Relaxed surfaces of Cu2In2CdSe5 (C2221)

Miller indices refer to the conventional cell with roughly a = 29.7 Å, b = 5.9 Å, c = 5.9 Å. A slab's termination, or an adsorbate's site, needn't be the most stable one. Unless it was free, the lattice is the bulk crystal's, which may come from another functional.

A (011) slab (10 Cd, 20 Cu, 20 In and 50 Se atoms), relaxed in r2SCAN:
100
Lattice="8.2855 0 0 0 29.5695 0 0 0 22.9255" pbc="T T F"
Se 4.108 5.652 6.993
Se 0.186 11.892 7.059
Se 4.364 17.587 7.085
Se 0.158 23.847 7.115
Se 4.06 23.86 7.093
Se 8.051 29.534 7.106
Se 8.237 5.761 7.239
Se 4.176 0.048 7.294
Se 4.042 11.942 7.277
Se 8.238 17.675 7.258
Cd 2.157 7.027 7.808
Cd 6.045 7.056 7.807
In 6.249 24.931 7.827
In 1.867 1.047 7.945
In 6.355 12.921 7.92
Cu 2.016 13.016 7.947
In 2.257 18.682 7.89
Cu 6.215 18.727 7.909
Cu 2.121 24.903 7.895
Cu 6.213 1.104 7.954
Cu 4.105 4.611 9.139
Cu 8.219 10.781 9.148
Cu 4.109 16.515 9.197
Cd 0.049 22.307 9.25
Cd 4.126 22.324 9.241
Cu 0.044 28.426 9.2
Se 6.012 3.019 9.317
Se 1.822 9.109 9.343
Se 6.309 9.156 9.335
Se 2.193 14.918 9.33
Se 6.227 20.675 9.258
Se 1.931 26.791 9.317
In 8.225 4.41 9.449
In 4.037 10.466 9.412
In 8.222 16.269 9.448
In 4.169 28.156 9.44
Se 2.185 3.057 9.539
Se 2.098 20.649 9.541
Se 6.008 14.892 9.552
Se 6.42 26.827 9.563
Se 0.1 0.089 11.315
Se 4.133 5.871 11.26
Se 8.16 11.929 11.311
Se 4.041 17.764 11.309
In 6.193 1.534 11.463
Cu 2.05 1.566 11.463
Cd 2.05 7.508 11.463
Cd 6.193 7.552 11.463
In 2.05 13.408 11.463
Cu 6.193 13.388 11.463
Cu 2.05 19.153 11.463
In 6.193 19.288 11.463
Se 4.234 23.841 11.458
Se 8.151 23.841 11.467
In 2.05 25.284 11.463
Cu 6.193 25.308 11.463
Se 4 0.089 11.61
Se 4.226 11.929 11.615
Se 0.059 17.764 11.617
Se 8.252 5.871 11.665
Se 1.915 3.057 13.386
Se 6.377 14.892 13.374
Se 2.002 20.649 13.385
Se 5.966 26.827 13.362
In 4.161 4.41 13.477
In 0.063 10.466 13.513
In 4.164 16.269 13.478
In 8.216 28.156 13.486
Se 6.373 3.019 13.608
Se 2.278 9.109 13.582
Se 6.077 9.156 13.59
Se 1.907 14.918 13.595
Se 2.169 26.791 13.608
Cu 8.276 16.515 13.729
Se 6.158 20.675 13.667
Cd 4.051 22.307 13.676
Cd 8.26 22.324 13.685
Cu 4.056 28.426 13.726
Cu 8.281 4.611 13.786
Cu 4.167 10.781 13.777
In 2.233 1.047 14.98
Cu 6.173 1.104 14.971
In 6.03 12.921 15.005
Cu 2.084 13.016 14.979
In 1.843 18.682 15.035
Cu 6.17 18.727 15.016
Cu 1.979 24.903 15.031
Cd 1.943 7.027 15.118
Cd 6.34 7.056 15.118
In 6.137 24.931 15.098
Se 8.21 0.048 15.632
Se 0.058 11.942 15.648
Se 4.148 5.761 15.687
Se 4.147 17.675 15.667
Se 8.021 17.587 15.84
Se 3.942 23.847 15.81
Se 0.04 23.86 15.833
Se 4.334 29.534 15.82
Se 8.278 5.652 15.933
Se 3.914 11.892 15.867

A (401) slab (6 Cd, 12 Cu, 12 In and 30 Se atoms), relaxed in r2SCAN with the first 23 atoms held:
60
Lattice="5.8648 0 0 -2.9324 18.8575 0 0 0 28.0218" pbc="T T F"
Se 4.408 2.385 11.655
Cu 0 4.324 11.779
Se 4.564 6.358 12.035
Cu 0 8.391 12.291
Se -1.456 10.33 12.415
In 0 12.486 12.781
Se -1.561 14.553 13.125
Cd 0 16.69 13.186
Se 1.561 0.089 13.378
Cu 2.932 2.089 13.548
Se 1.456 4 13.695
In 2.932 6.134 14.078
Se 1.301 8.174 14.329
In 2.932 10.214 14.58
Se 1.456 12.348 14.964
Cu 2.932 14.259 15.11
Se 1.561 16.259 15.28
Se 4.304 1.795 15.533
Cd 2.932 18.516 15.473
In 0 3.862 15.877
Se 4.408 6.018 16.243
Cu 0 7.957 16.367
Se -1.301 9.99 16.623
Se 4.318 2.839 7.178
Se 4.383 6.74 7.858
Cu -0.004 1.493 8.092
Cu -0.465 4.631 8.238
Se 4.163 10.923 8.219
Se -1.544 15.199 8.461
In -0.417 8.856 8.847
Cd -0.361 13.014 9.027
Se 1.575 0.272 9.169
In 3.062 2.47 9.387
Cu -0.366 16.874 9.494
Se 1.322 4.45 9.771
In 2.896 6.487 9.991
Cu 3.113 10.676 10.366
Se 1.573 8.739 10.451
Se 1.596 12.613 10.708
Cd 3.08 14.893 10.732
Se 1.432 16.984 10.979
In 0.004 0.254 11.291
Cu 0.108 11.947 16.948
Se -1.333 13.956 16.925
In -0.044 16.243 17.356
Se -1.565 18.287 17.709
Cd 3.082 1.487 17.924
Se 1.604 3.744 17.945
Se 1.565 7.594 18.203
Cu 3.115 5.683 18.306
In 2.529 13.894 18.503
In 2.922 9.827 18.71
Se 1.232 11.782 19.064
Cu 2.419 18.061 19.133
Se 1.408 15.964 19.515
Cd -0.332 3.257 19.627
In -0.447 7.447 19.807
Se 4.367 1.049 20.138
Se 4.187 5.342 20.424
Se -1.397 9.587 20.728

A (510) slab (6 Cd, 12 Cu, 12 In and 30 Se atoms), relaxed in r2SCAN:
60
Lattice="5.8527 0 0 0 20.8221 0 0 0 25.1585" pbc="T T F"
Se 4.464 1.045 7.074
Se 4.318 5.492 7.189
Se 4.477 9.473 7.245
Se 4.281 13.336 7.206
Se 4.296 17.616 7.156
Cd 5.55 3.356 7.845
In 5.545 19.706 7.894
Cu 5.409 7.447 7.959
Cu 5.456 11.467 8
In 5.455 15.391 7.962
Cd 2.982 1.174 9.295
In 3.03 9.495 9.325
Cu 3.192 13.519 9.319
Cu 3.083 17.58 9.254
In 3.023 5.515 9.425
Se 1.529 11.677 9.395
Se 1.325 7.471 9.539
Se 1.709 15.573 9.469
Se 1.713 19.635 9.453
Se 1.527 3.308 9.663
Se 4.454 17.709 11.306
Se 4.595 1.289 11.445
Se 4.596 5.357 11.543
In 0.059 11.441 11.542
Se 4.307 13.576 11.496
Cu 0.068 3.346 11.63
Cu 0.005 7.442 11.574
Se 4.367 9.347 11.638
In 0.142 15.565 11.608
Cd 0.125 19.866 11.637
Se 1.44 7.519 13.521
Cu 2.995 13.521 13.529
Cd 3.051 17.822 13.522
In 3.068 1.302 13.551
In 2.985 5.425 13.617
Cu 2.931 9.424 13.585
Se 1.669 11.51 13.615
Se 1.381 3.29 13.662
Se 1.668 15.577 13.713
Se 1.528 19.98 13.852
Se 4.453 13.559 15.495
Se 4.252 9.395 15.619
Se 4.635 1.294 15.69
In 0.096 11.352 15.734
Se 4.64 18.053 15.705
Cu 0.266 3.347 15.839
Se 4.455 5.189 15.764
In 0.104 7.371 15.833
Cd 0.056 15.692 15.863
Cu 0.156 20.108 15.904
In 2.528 1.475 17.197
Cu 2.53 5.399 17.158
Cu 2.483 9.419 17.2
Cd 2.624 13.51 17.314
In 2.618 17.983 17.265
Se 1.551 7.393 17.913
Se 1.355 3.531 17.952
Se 1.392 11.374 17.97
Se 1.37 20.072 18.003
Se 1.538 15.821 18.084
